Relaxed crystal structures

Na6SrBr8 (Fm-3m), relaxed in r2SCAN:
{"group": "Fm-3m", "cell": {"a": 12.007}, "sites": [["Na", "24d", 0, 0.25, 0.25], ["Sr", "4a", 0, 0, 0], ["Br", "8c", 0.25, 0.25, 0.25], ["Br", "24e", 0.2507, 0, 0]]}

Sr6HfSe8 (Fm-3m), relaxed in r2SCAN:
{"group": "Fm-3m", "cell": {"a": 12.381}, "sites": [["Sr", "24d", 0, 0.25, 0.25], ["Hf", "4a", 0, 0, 0], ["Se", "8c", 0.25, 0.25, 0.25], ["Se", "24e", 0.2206, 0, 0]]}
